Relaxed structures from a DFT study of the Σ5 (001) twist grain boundary in fcc Ag

They can include metastable forms and reference structures, such as a clean host or a free molecule. Learned potentials proposed many of the starting structures, and made any amorphous part.

One form of the boundary (Ag75), relaxed in r2SCAN:
75
Lattice="6.4907 0 0.0011 0 6.4907 0.0003 -3.2081 -3.1677 31.4649" pbc="T T T"
Ag 0 0 0
Ag 2.599 1.299 0
Ag 5.199 2.595 0
Ag 1.297 3.897 0
Ag 3.897 5.193 0
Ag 3.246 3.247 2.045
Ag 4.537 0.651 2.055
Ag 0.649 1.956 2.055
Ag 5.842 4.539 2.057
Ag 1.954 5.845 2.056
Ag 0 0.006 4.053
Ag 2.614 1.334 4.126
Ag 5.163 2.616 4.126
Ag 1.33 3.881 4.123
Ag 3.88 5.166 4.123
Ag 1.923 -0.574 6.106
Ag 4.565 0.581 6.116
Ag 0.581 1.931 6.114
Ag -0.574 4.573 6.107
Ag 3.253 3.259 6.387
Ag 0.014 0.028 8.319
Ag 3.843 1.36 8.598
Ag 1.336 2.705 8.591
Ag 5.184 3.86 8.601
Ag 2.689 5.208 8.594
Ag 4.592 -0.595 10.584
Ag 1.934 0.671 10.58
Ag -0.613 1.954 10.583
Ag 0.653 4.611 10.581
Ag 3.261 3.283 10.655
Ag 2.615 -1.251 12.65
Ag -1.271 3.933 12.649
Ag 0.02 0.038 12.662
Ag 3.914 1.329 12.65
Ag 1.31 2.634 12.651
Ag 4.565 -0.61 14.707
Ag 1.967 0.688 14.708
Ag -0.628 1.986 14.707
Ag 3.266 3.285 14.695
Ag 0.67 4.583 14.708
Ag 2.618 -1.259 16.758
Ag 0.022 0.04 16.77
Ag 3.917 1.339 16.758
Ag 1.321 2.636 16.758
Ag -1.277 3.935 16.758
Ag 4.559 -0.609 18.816
Ag 1.978 0.691 18.815
Ag -0.626 1.996 18.816
Ag 3.268 3.286 18.804
Ag 0.673 4.576 18.816
Ag 0.027 0.042 20.811
Ag 2.635 -1.287 20.884
Ag 3.901 1.371 20.883
Ag 1.354 2.654 20.886
Ag -1.304 3.92 20.882
Ag 0.599 -1.883 22.872
Ag -1.896 -0.535 22.864
Ag 1.952 0.619 22.875
Ag -0.555 1.965 22.867
Ag 3.274 3.297 23.147
Ag 0.035 0.065 25.078
Ag -1.277 2.744 25.35
Ag 3.862 -1.249 25.358
Ag 2.707 1.393 25.352
Ag 1.365 3.899 25.359
Ag -0.592 -1.842 27.342
Ag 1.958 -0.557 27.343
Ag -1.875 0.709 27.339
Ag 0.674 1.991 27.34
Ag 3.288 3.318 27.412
Ag 1.334 -2.52 29.41
Ag -2.554 -1.214 29.409
Ag 0.042 0.078 29.421
Ag 2.639 1.369 29.41
Ag -1.249 2.673 29.41
